Relaxed structures from a DFT study of Sc on Al's site at the I1 stacking fault on (0001) in AlN (P63mc)

They can include metastable forms and reference structures, such as a clean host or a free molecule. Learned potentials proposed many of the starting structures, and made any amorphous part.

A guest at one site (Al131N132Sc), relaxed in r2SCAN:
264
Lattice="9.3213 -5.3817 0 0 10.7633 0 -1.5536 0.8969 27.4203" pbc="T T T"
N 4.66 -2.69 1.879
N 7.769 -2.691 1.88
N 0.001 0.001 1.88
N 3.107 0.001 1.88
N 6.214 0.001 1.879
N 1.554 2.69 1.88
N 4.66 2.691 1.88
N 7.769 2.692 1.879
N 0 5.381 1.879
N 3.108 5.381 1.879
N 6.215 5.383 1.879
N 1.554 8.074 1.88
Al 7.769 -4.485 2.472
Al 3.108 -1.792 2.472
Al 6.215 -1.793 2.468
Al 1.554 0.897 2.473
Al 4.66 0.897 2.472
Al 7.768 0.897 2.468
Al 0.001 3.588 2.472
Al 3.107 3.588 2.472
Al 6.215 3.588 2.468
Al 1.554 6.279 2.468
Al 4.661 6.279 2.468
Al 0.001 8.971 2.472
N 7.77 -4.486 4.37
N 3.108 -1.791 4.37
N 6.215 -1.794 4.364
N 1.554 0.897 4.372
N 4.659 0.896 4.37
N 7.768 0.897 4.365
N 0.002 3.587 4.37
N 3.106 3.587 4.37
N 6.214 3.588 4.364
N 1.554 6.279 4.364
N 4.661 6.279 4.365
N 0 8.972 4.37
Al 4.663 -2.691 4.956
Al 7.767 -2.69 4.956
Al 0.002 0.001 4.966
Al 3.106 0.001 4.966
Al 6.216 -0.001 4.956
Al 1.554 2.689 4.966
Al 4.662 2.692 4.956
Al 7.767 2.691 4.956
Al 0.001 5.383 4.956
Al 3.107 5.383 4.956
Al 6.214 5.381 4.956
Al 1.554 8.072 4.956
N 4.663 -2.691 6.852
N 7.766 -2.689 6.851
N 0.003 0.002 6.87
N 3.105 0.002 6.87
N 6.216 -0.001 6.852
N 1.554 2.688 6.87
N 4.664 2.693 6.851
N 7.766 2.691 6.852
N 0.001 5.384 6.852
N 3.107 5.384 6.852
N 6.213 5.38 6.852
N 1.554 8.07 6.851
Al 7.761 -4.481 7.442
Al 6.214 -1.793 7.448
Al 4.668 0.9 7.442
Al 7.768 0.897 7.445
Al -0.006 3.592 7.442
Al 3.114 3.592 7.442
Al 6.216 3.589 7.448
Al 1.554 6.278 7.448
Al 4.661 6.279 7.445
Al 0 8.962 7.442
Al 3.108 8.962 7.442
Al 1.554 0.897 7.475
N 6.213 -1.793 9.347
N 4.676 0.903 9.334
N 7.768 0.897 9.34
N -0.012 3.598 9.334
N 3.12 3.598 9.334
N 6.216 3.589 9.347
N 1.554 6.277 9.347
N 4.661 6.279 9.34
N 7.753 6.284 9.334
N -0.002 8.954 9.334
N 3.11 8.954 9.334
N 1.554 0.897 9.404
Al 7.767 -2.69 9.937
Al 3.145 -0.021 9.919
Al 6.222 -0.001 9.94
Al 1.554 2.734 9.919
Al 4.662 2.692 9.937
Al 7.764 2.685 9.94
Al -0.003 5.389 9.94
Al 3.111 5.389 9.94
Al 6.207 5.381 9.94
Al 1.554 8.072 9.937
Al 4.666 8.067 9.94
Al -0.037 10.742 9.919
N 7.775 -2.694 11.84
N 3.245 -0.079 11.794
N 6.243 -0.008 11.84
N 4.655 2.687 11.84
N 7.747 2.671 11.84
N 1.554 2.849 11.794
N -0.007 5.411 11.84
N 3.115 5.411 11.84
N 6.186 5.374 11.84
N 1.554 8.08 11.84
N 4.683 8.052 11.84
N -0.136 10.685 11.794
Al 6.22 -1.797 12.435
Sc 1.554 0.897 12.381
Al 4.703 0.89 12.435
Al 7.768 0.897 12.443
Al -0.014 3.628 12.435
Al 3.122 3.628 12.435
Al 6.209 3.585 12.435
Al 1.554 6.285 12.435
Al 4.661 6.279 12.443
Al 7.726 6.271 12.435
Al -0.027 8.937 12.435
Al 3.135 8.937 12.435
N 7.765 -4.482 14.35
N 6.214 -1.793 14.349
N 4.665 0.899 14.35
N -0.003 3.59 14.35
N 3.111 3.59 14.35
N 6.216 3.589 14.349
N 1.554 6.278 14.349
N 0 8.966 14.35
N 3.108 8.966 14.35
N 7.768 0.897 14.355
N 4.661 6.279 14.355
N 1.554 0.897 14.468
Al 6.212 -3.585 14.959
Al 4.66 -0.896 14.955
Al 7.765 -0.895 14.959
Al -0.011 1.801 14.98
Al 3.12 1.801 14.98
Al 6.218 1.796 14.959
Al 1.554 4.484 14.955
Al 4.664 4.486 14.959
Al 7.769 4.486 14.955
Al 0.001 7.173 14.959
Al 3.107 7.173 14.959
Al 1.554 9.853 14.98
N 6.213 -3.586 16.856
N 4.66 -0.896 16.855
N 7.766 -0.895 16.856
N -0.011 1.801 16.873
N 3.119 1.801 16.873
N 6.217 1.795 16.856
N 1.554 4.484 16.855
N 4.663 4.486 16.856
N 7.769 4.486 16.855
N 0 7.174 16.856
N 3.108 7.174 16.856
N 1.554 9.853 16.873
Al 6.214 -1.793 17.448
Al 1.554 0.897 17.435
Al 7.768 0.897 17.448
Al 6.216 3.589 17.448
Al 1.554 6.278 17.448
Al 4.661 6.279 17.448
Al 4.666 0.897 17.454
Al -0.002 3.592 17.454
Al 3.11 3.592 17.454
Al 7.764 6.279 17.454
Al -0.002 8.966 17.454
Al 3.11 8.966 17.454
N 3.11 -1.795 19.35
N 6.215 -1.794 19.346
N 1.554 0.897 19.34
N 4.664 0.896 19.35
N 7.768 0.897 19.346
N 0.001 3.591 19.35
N 3.108 3.591 19.35
N 6.214 3.588 19.346
N 1.554 6.279 19.346
N 4.661 6.279 19.346
N 7.766 6.278 19.35
N -0.002 8.968 19.35
Al 6.214 -3.587 19.939
Al 1.554 -0.895 19.934
Al 4.662 -0.897 19.94
Al 7.768 -0.896 19.939
Al 0.001 1.794 19.934
Al 3.107 1.794 19.934
Al 6.216 1.795 19.939
Al 1.554 4.487 19.94
Al 4.662 4.486 19.939
Al 7.767 4.484 19.94
Al 0 7.175 19.939
Al 3.108 7.175 19.939
N 6.214 -3.587 21.836
N 1.554 -0.896 21.833
N 4.662 -0.897 21.837
N 7.768 -0.896 21.836
N 0.001 1.794 21.833
N 3.108 1.794 21.833
N 6.215 1.795 21.836
N 1.554 4.486 21.837
N 4.662 4.485 21.836
N 7.768 4.485 21.837
N 0.001 7.175 21.836
N 3.108 7.175 21.836
Al 7.769 -4.484 22.425
Al 3.107 -1.793 22.426
Al 6.215 -1.793 22.428
Al 1.554 0.897 22.424
Al 4.661 0.898 22.426
Al 7.768 0.897 22.428
Al 0 3.588 22.425
Al 3.108 3.588 22.426
Al 6.215 3.588 22.428
Al 1.554 6.279 22.428
Al 4.661 6.279 22.428
Al 0.001 8.97 22.426
N 7.768 -4.484 24.323
N 3.107 -1.793 24.323
N 6.215 -1.793 24.325
N 1.554 0.897 24.322
N 4.661 0.898 24.323
N 7.768 0.897 24.325
N 0 3.588 24.323
N 3.108 3.588 24.323
N 6.215 3.588 24.325
N 1.554 6.279 24.325
N 4.661 6.279 24.325
N 0.001 8.97 24.323
Al 6.215 -3.587 24.915
Al 1.554 -0.896 24.914
Al 4.661 -0.896 24.914
Al 7.769 -0.897 24.915
Al 0.001 1.794 24.914
Al 3.107 1.794 24.914
Al 6.215 1.794 24.915
Al 1.554 4.485 24.914
Al 4.661 4.485 24.915
Al 7.769 4.485 24.914
Al 0.001 7.176 24.915
Al 3.108 7.176 24.915
N 6.215 -3.587 26.812
N 1.554 -0.896 26.811
N 4.661 -0.897 26.812
N 7.769 -0.897 26.812
N 0.001 1.794 26.811
N 3.107 1.794 26.811
N 6.215 1.794 26.812
N 1.554 4.485 26.812
N 4.661 4.485 26.812
N 7.769 4.486 26.812
N 0 7.176 26.812
N 3.108 7.176 26.812
Al 3.107 -1.793 27.402
Al 6.215 -1.794 27.403
Al -1.553 0.898 27.403
Al 1.554 0.898 27.403
Al 4.661 0.898 27.402
Al 0.001 3.588 27.403
Al 3.107 3.588 27.403
Al 6.215 3.588 27.402
Al -1.553 6.279 27.402
Al 1.554 6.279 27.402
Al 4.662 6.279 27.402
Al 0.001 8.97 27.403

A guest at one site (Al131N132Sc), relaxed in r2SCAN:
264
Lattice="9.3213 -5.3817 0 0 10.7633 0 -1.5536 0.8969 27.4203" pbc="T T T"
N 4.661 -2.691 1.882
N 7.769 -2.691 1.882
N 0.001 0 1.882
N 3.107 0 1.881
N 6.215 0 1.882
N 1.554 2.69 1.882
N 4.661 2.69 1.882
N 7.769 2.691 1.882
N 0.001 5.381 1.882
N 3.108 5.381 1.882
N 6.215 5.381 1.882
N 1.554 8.072 1.882
Al 7.769 -4.485 2.473
Al 3.108 -1.794 2.472
Al 6.215 -1.794 2.472
Al 1.554 0.897 2.473
Al 4.661 0.896 2.472
Al 7.769 0.897 2.473
Al 0.001 3.587 2.473
Al 3.107 3.587 2.472
Al 6.215 3.587 2.472
Al 1.554 6.278 2.472
Al 4.661 6.278 2.473
Al 0.001 8.969 2.472
N 7.768 -4.485 4.37
N 3.108 -1.794 4.369
N 6.215 -1.795 4.369
N 1.554 0.897 4.37
N 4.661 0.896 4.369
N 7.769 0.897 4.369
N 0.001 3.587 4.37
N 3.107 3.587 4.369
N 6.215 3.588 4.369
N 1.554 6.278 4.369
N 4.661 6.278 4.369
N 0.001 8.97 4.369
Al 4.662 -2.691 4.959
Al 7.768 -2.691 4.961
Al 0.001 0 4.961
Al 3.108 0 4.961
Al 6.215 -0.001 4.959
Al 1.554 2.69 4.961
Al 4.661 2.69 4.959
Al 7.769 2.691 4.959
Al 0.001 5.381 4.961
Al 3.107 5.381 4.959
Al 6.215 5.381 4.961
Al 1.554 8.073 4.959
N 4.662 -2.691 6.855
N 7.769 -2.691 6.859
N 0.001 0 6.859
N 3.108 -0.001 6.859
N 6.215 -0.001 6.855
N 1.554 2.69 6.859
N 4.66 2.69 6.855
N 7.769 2.691 6.855
N 0.001 5.382 6.858
N 3.107 5.38 6.855
N 6.214 5.381 6.858
N 1.554 8.073 6.855
Al 7.768 -4.485 7.45
Al 6.215 -1.794 7.449
Al 1.555 0.896 7.45
Al 4.663 0.897 7.446
Al 7.767 0.898 7.446
Al 0.001 3.588 7.45
Al 3.108 3.587 7.449
Al 6.214 3.585 7.446
Al 1.555 6.28 7.446
Al 4.659 6.279 7.446
Al 0.001 8.969 7.449
Al 3.108 8.967 7.446
N 6.215 -1.795 9.347
N 1.556 0.895 9.349
N 4.666 0.896 9.342
N 7.766 0.901 9.342
N 0.001 3.59 9.348
N 3.107 3.587 9.347
N 6.212 3.583 9.342
N 1.557 6.282 9.342
N 4.656 6.278 9.342
N 7.766 6.277 9.348
N 0.001 8.97 9.347
N 3.11 8.965 9.342
Al 7.768 -2.691 9.938
Al 0.001 -0.001 9.938
Al 3.117 -0.006 9.927
Al 6.218 -0.001 9.939
Al 1.554 2.691 9.938
Al 4.66 2.688 9.939
Al 7.767 2.693 9.939
Al 0.001 5.392 9.927
Al 3.105 5.381 9.939
Al 6.206 5.376 9.927
Al 1.555 8.075 9.939
Al 4.663 8.07 9.939
N 7.772 -2.694 11.838
N 0.001 0.004 11.838
N 3.13 -0.013 11.816
N 6.224 -0.003 11.838
N 1.55 2.688 11.838
N 4.654 2.684 11.838
N 7.766 2.7 11.838
N 0.001 5.407 11.816
N 3.098 5.379 11.838
N 6.193 5.368 11.816
N 1.556 8.081 11.839
N 4.668 8.065 11.838
Al 3.118 -1.798 12.43
Al 6.22 -1.797 12.435
Al 1.582 0.88 12.402
Al 4.669 0.889 12.43
Al 7.77 0.907 12.43
Al 0.001 3.619 12.402
Al 3.102 3.584 12.435
Al 6.205 3.584 12.43
Al 1.552 6.289 12.43
Al 4.653 6.271 12.43
Al 7.74 6.262 12.402
Al 0.001 8.975 12.435
N 1.678 0.825 14.293
N 4.688 0.885 14.343
N 7.765 0.925 14.343
N 6.192 3.57 14.343
N 0.001 3.73 14.293
N 7.645 6.207 14.293
N 1.558 6.307 14.343
N 4.634 6.267 14.343
N 3.131 8.951 14.343
N 6.223 -1.799 14.35
N 3.1 3.583 14.35
N 0.001 8.978 14.35
Al 7.76 -0.858 14.947
Sc 0.001 1.793 14.936
Al 3.146 1.781 14.947
Al 1.562 4.523 14.947
Al 7.738 4.458 14.947
Al 6.177 7.163 14.947
Al 1.584 9.839 14.947
Al 4.669 -0.902 14.952
Al 6.215 1.793 14.954
Al 4.653 4.48 14.952
Al 0.001 7.184 14.952
Al 3.108 7.175 14.954
N 1.558 -0.898 16.852
N 4.664 -0.899 16.853
N 7.77 -0.894 16.852
N 3.11 1.79 16.852
N 6.215 1.793 16.854
N 1.552 4.488 16.852
N 4.659 4.483 16.853
N 7.764 4.484 16.852
N 0.001 7.178 16.853
N 3.108 7.175 16.854
N 6.213 7.172 16.852
N 0.001 1.793 16.992
Al 3.111 -1.796 17.448
Al 6.218 -1.796 17.444
Al 4.665 0.894 17.448
Al 7.769 0.9 17.448
Al 3.105 3.586 17.444
Al 6.211 3.585 17.448
Al 1.554 6.282 17.448
Al 4.658 6.276 17.448
Al 0.001 8.972 17.444
Al 1.571 0.887 17.481
Al 0.001 3.607 17.481
Al 7.752 6.268 17.481
N 3.109 -1.796 19.346
N 6.217 -1.795 19.345
N 4.663 0.896 19.346
N 7.768 0.899 19.346
N 3.106 3.586 19.345
N 6.213 3.586 19.346
N 1.555 6.28 19.346
N 4.659 6.277 19.346
N 0.001 8.971 19.345
N 1.567 0.889 19.37
N 0.001 3.603 19.37
N 7.755 6.27 19.37
Al 4.662 -0.898 19.938
Al 7.764 -0.892 19.947
Al 0.001 1.793 19.928
Al 3.114 1.794 19.948
Al 6.215 1.793 19.939
Al 1.558 4.489 19.948
Al 4.66 4.484 19.938
Al 7.766 4.478 19.947
Al 0.001 7.176 19.938
Al 3.108 7.175 19.939
Al 6.209 7.176 19.947
Al 1.557 9.86 19.948
N 6.212 -3.586 21.842
N 4.661 -0.897 21.836
N 7.765 -0.896 21.842
N 0.001 1.793 21.833
N 3.111 1.795 21.842
N 6.215 1.793 21.837
N 1.557 4.486 21.842
N 4.662 4.485 21.836
N 7.768 4.481 21.842
N 0.001 7.175 21.836
N 3.108 7.175 21.837
N 1.554 9.862 21.842
Al 7.769 -4.485 22.426
Al 3.109 -1.795 22.431
Al 6.213 -1.793 22.432
Al 1.554 0.897 22.426
Al 4.663 0.896 22.431
Al 7.768 0.898 22.431
Al 0.001 3.587 22.426
Al 3.109 3.588 22.432
Al 6.214 3.586 22.431
Al 1.554 6.279 22.431
Al 4.66 6.278 22.431
Al 0.001 8.967 22.432
N 7.768 -4.485 24.324
N 3.109 -1.795 24.327
N 6.214 -1.794 24.328
N 1.554 0.896 24.324
N 4.662 0.896 24.327
N 7.769 0.897 24.327
N 0.001 3.587 24.324
N 3.108 3.588 24.328
N 6.214 3.587 24.327
N 1.554 6.279 24.327
N 4.661 6.278 24.327
N 0.001 8.968 24.328
Al 6.215 -3.589 24.917
Al 1.554 -0.897 24.917
Al 4.661 -0.897 24.919
Al 7.769 -0.897 24.917
Al 0.001 1.793 24.915
Al 3.108 1.793 24.917
Al 6.215 1.793 24.919
Al 1.554 4.484 24.917
Al 4.661 4.484 24.919
Al 7.768 4.485 24.917
Al 0.001 7.175 24.919
Al 3.108 7.175 24.919
N 6.215 -3.588 26.814
N 1.554 -0.897 26.814
N 4.661 -0.897 26.816
N 7.769 -0.897 26.814
N 0.001 1.793 26.813
N 3.108 1.793 26.814
N 6.215 1.793 26.815
N 1.554 4.484 26.814
N 4.661 4.484 26.816
N 7.768 4.485 26.814
N 0.001 7.175 26.816
N 3.108 7.175 26.815
Al 3.108 -1.794 27.406
Al 6.215 -1.795 27.405
Al -1.553 0.897 27.405
Al 1.554 0.897 27.405
Al 4.661 0.897 27.406
Al 0.001 3.587 27.405
Al 3.107 3.587 27.405
Al 6.215 3.587 27.406
Al -1.553 6.278 27.406
Al 1.554 6.278 27.406
Al 4.662 6.278 27.406
Al 0.001 8.969 27.405

A guest at one site (Al131N132Sc), relaxed in r2SCAN:
264
Lattice="9.3213 -5.3817 0 0 10.7633 0 -1.5536 0.8969 27.4203" pbc="T T T"
N 4.661 -2.691 1.875
N 7.77 -2.69 1.88
N 0.002 0.001 1.88
N 3.105 0.001 1.88
N 6.214 0 1.874
N 1.554 2.691 1.882
N 4.659 2.692 1.88
N 7.768 2.691 1.875
N 0 5.38 1.88
N 3.107 5.38 1.88
N 6.215 5.382 1.874
N 1.554 8.072 1.874
Al 6.213 -1.793 2.466
Al 1.554 0.899 2.476
Al 4.662 0.896 2.466
Al 7.766 0.897 2.466
Al 0.002 3.587 2.476
Al 3.105 3.587 2.476
Al 6.215 3.589 2.466
Al 1.554 6.28 2.466
Al 4.662 6.279 2.466
Al 7.767 6.278 2.466
Al 0.001 8.968 2.466
Al 3.107 8.968 2.466
N 6.212 -1.792 4.361
N 1.554 0.9 4.38
N 4.663 0.895 4.361
N 7.765 0.898 4.361
N 0.003 3.586 4.38
N 3.104 3.586 4.38
N 6.216 3.59 4.361
N 1.554 6.281 4.361
N 4.663 6.279 4.361
N 7.765 6.277 4.361
N 0.001 8.967 4.361
N 3.106 8.967 4.361
Al 4.661 -2.691 4.955
Al 7.761 -2.694 4.952
Al 3.113 -0.005 4.952
Al 6.215 -0.001 4.958
Al 1.554 2.691 4.985
Al 4.668 2.687 4.952
Al 7.768 2.691 4.955
Al -0.001 5.389 4.952
Al 3.108 5.389 4.952
Al 6.214 5.381 4.958
Al 1.554 8.073 4.958
Al -0.006 10.759 4.952
N 4.661 -2.691 6.85
N 7.752 -2.697 6.844
N 3.12 -0.011 6.844
N 4.676 2.685 6.844
N 7.768 2.691 6.85
N -0.003 5.398 6.844
N 3.11 5.398 6.844
N -0.013 10.753 6.844
N 6.215 -0.001 6.857
N 1.554 2.691 6.914
N 6.213 5.381 6.857
N 1.554 8.073 6.857
Al 7.767 -4.485 7.448
Al 1.554 0.853 7.428
Al 4.661 0.897 7.448
Al -0.038 3.609 7.428
Al 3.145 3.609 7.428
Al 1.554 6.279 7.449
Al 6.206 -1.793 7.45
Al 7.763 0.903 7.45
Al 6.222 3.589 7.45
Al 4.665 6.285 7.45
Al -0.003 8.962 7.45
Al 3.11 8.962 7.45
N 6.185 -1.785 9.349
N 1.553 0.736 9.301
N 7.745 0.918 9.349
N 6.244 3.597 9.349
N -0.14 3.668 9.301
N 3.246 3.668 9.301
N 4.683 6.299 9.349
N -0.007 8.939 9.349
N 3.114 8.939 9.349
N 7.776 -4.48 9.352
N 4.652 0.902 9.352
N 1.553 6.269 9.352
Al 7.726 -2.68 9.944
Al 3.118 -0.042 9.944
Al 6.207 0.004 9.943
Sc 1.553 2.691 9.877
Al 4.702 2.702 9.944
Al -0.031 5.412 9.944
Al 3.137 5.412 9.944
Al 6.221 5.385 9.943
Al 1.553 8.064 9.943
Al -0.012 10.721 9.944
Al 4.661 -2.691 9.952
Al 7.768 2.691 9.952
N 7.764 -2.688 11.847
N 3.107 -0.005 11.847
N 6.212 0.001 11.845
N 4.665 2.693 11.847
N -0.004 5.383 11.847
N 3.111 5.383 11.847
N 6.216 5.383 11.845
N 1.554 8.07 11.845
N 0 10.758 11.847
N 4.661 -2.691 11.852
N 1.553 2.691 11.947
N 7.768 2.691 11.852
Al 7.77 -4.484 12.439
Al 6.211 -1.791 12.444
Al 4.659 0.898 12.439
Al 7.764 0.898 12.444
Al 6.217 3.591 12.444
Al 1.553 6.276 12.439
Al 4.665 6.279 12.444
Al 0.001 8.965 12.444
Al 3.106 8.965 12.444
Al 1.554 0.885 12.465
Al -0.01 3.593 12.465
Al 3.117 3.593 12.465
N 7.77 -4.484 14.351
N 6.212 -1.792 14.355
N 1.554 0.887 14.372
N 4.659 0.898 14.351
N 7.765 0.897 14.355
N -0.009 3.593 14.372
N 3.116 3.593 14.372
N 6.216 3.59 14.355
N 1.554 6.276 14.351
N 4.664 6.279 14.355
N 0.001 8.967 14.355
N 3.106 8.966 14.355
Al 6.216 -3.586 14.958
Al 4.658 -0.896 14.958
Al 7.762 -0.894 14.966
Al 0 1.794 14.963
Al 3.107 1.794 14.963
Al 6.212 1.796 14.958
Al 1.554 4.484 14.963
Al 4.667 4.488 14.966
Al 7.77 4.485 14.958
Al -0.001 7.173 14.958
Al 3.108 7.173 14.958
Al 1.554 9.859 14.966
N 6.215 -3.587 16.855
N 4.66 -0.897 16.855
N 7.765 -0.895 16.861
N 0 1.793 16.859
N 3.108 1.794 16.859
N 6.214 1.795 16.855
N 1.554 4.485 16.859
N 4.664 4.486 16.861
N 7.769 4.485 16.855
N 0 7.174 16.855
N 3.108 7.174 16.855
N 1.554 9.863 16.861
Al 7.768 -4.485 17.448
Al 6.213 -1.794 17.449
Al 1.554 0.896 17.447
Al 4.661 0.897 17.448
Al 7.767 0.898 17.449
Al -0.001 3.588 17.447
Al 3.108 3.588 17.447
Al 6.216 3.588 17.449
Al 1.554 6.279 17.448
Al 4.662 6.28 17.449
Al 0 8.968 17.449
Al 3.108 8.968 17.449
N 7.767 -4.485 19.345
N 3.108 -1.794 19.346
N 6.214 -1.794 19.346
N 1.554 0.897 19.345
N 4.661 0.897 19.345
N 7.768 0.898 19.346
N 0 3.588 19.345
N 3.108 3.588 19.345
N 6.215 3.588 19.346
N 1.554 6.279 19.345
N 4.661 6.279 19.346
N 0 8.969 19.346
Al 6.214 -3.588 19.937
Al 1.554 -0.897 19.936
Al 4.661 -0.897 19.937
Al 7.768 -0.897 19.936
Al 0 1.794 19.936
Al 3.107 1.794 19.936
Al 6.214 1.794 19.937
Al 1.554 4.485 19.936
Al 4.661 4.485 19.936
Al 7.768 4.485 19.937
Al 0 7.175 19.937
Al 3.107 7.175 19.937
N 6.214 -3.588 21.834
N 1.554 -0.897 21.833
N 4.661 -0.897 21.834
N 7.768 -0.897 21.833
N 0 1.794 21.833
N 3.107 1.794 21.833
N 6.214 1.794 21.834
N 1.554 4.485 21.833
N 4.661 4.485 21.833
N 7.768 4.485 21.834
N 0 7.175 21.834
N 3.107 7.175 21.834
Al 7.768 -4.484 22.425
Al 3.107 -1.794 22.425
Al 6.215 -1.794 22.425
Al 1.554 0.897 22.424
Al 4.661 0.897 22.425
Al 7.768 0.897 22.425
Al 0 3.588 22.424
Al 3.107 3.588 22.424
Al 6.214 3.588 22.425
Al 1.554 6.278 22.425
Al 4.661 6.279 22.425
Al 0 8.969 22.425
N 7.768 -4.484 24.322
N 3.107 -1.794 24.322
N 6.215 -1.794 24.322
N 1.554 0.897 24.321
N 4.661 0.897 24.322
N 7.768 0.897 24.322
N 0 3.588 24.321
N 3.107 3.588 24.321
N 6.214 3.588 24.322
N 1.554 6.278 24.322
N 4.661 6.279 24.322
N 0 8.969 24.322
Al 6.215 -3.588 24.913
Al 1.554 -0.896 24.912
Al 4.661 -0.897 24.912
Al 7.768 -0.897 24.913
Al 0 1.794 24.913
Al 3.107 1.794 24.913
Al 6.215 1.794 24.912
Al 1.553 4.484 24.913
Al 4.66 4.484 24.912
Al 7.768 4.485 24.912
Al 0 7.175 24.913
Al 3.107 7.175 24.912
N 6.215 -3.587 26.811
N 1.554 -0.896 26.809
N 4.662 -0.897 26.809
N 7.769 -0.897 26.811
N 0 1.795 26.81
N 3.106 1.794 26.811
N 6.215 1.793 26.809
N 1.553 4.484 26.811
N 4.66 4.484 26.809
N 7.768 4.486 26.809
N 0 7.175 26.811
N 3.106 7.175 26.809
Al 3.107 -1.794 27.399
Al 6.215 -1.793 27.402
Al -1.552 0.898 27.402
Al 1.553 0.898 27.402
Al 4.661 0.897 27.399
Al 0 3.588 27.404
Al 3.106 3.588 27.402
Al 6.214 3.588 27.399
Al -1.553 6.277 27.402
Al 1.554 6.277 27.402
Al 4.661 6.279 27.399
Al 0 8.969 27.399
